Relaxed point defects in GaFe3 (Pm-3m)

Each is one defect in a periodic cell, named by the atoms that it adds and removes. Nearby atoms may have rearranged, and its site needn't be the most stable one. Unless it was free, the lattice is the bulk crystal's, which may come from another functional.

One interstitial H atom (Fe6Ga2H, net moment 14.7 μB), relaxed in r2SCAN with the lattice free:
9
Lattice="-3.667 -3.667 0 0 3.667 -3.667 0 -3.667 -3.667" pbc="T T T"
H -1.813 -1.811 -5.501
Ga -3.647 -7.312 -3.667
Ga -3.647 -3.645 -3.667
Fe -1.813 -1.811 -3.639
Fe -1.813 -3.616 -1.834
Fe -3.618 -1.811 -1.834
Fe -0.009 -1.811 -1.834
Fe -1.813 -0.007 -1.834
Fe -1.813 -1.811 -0.029
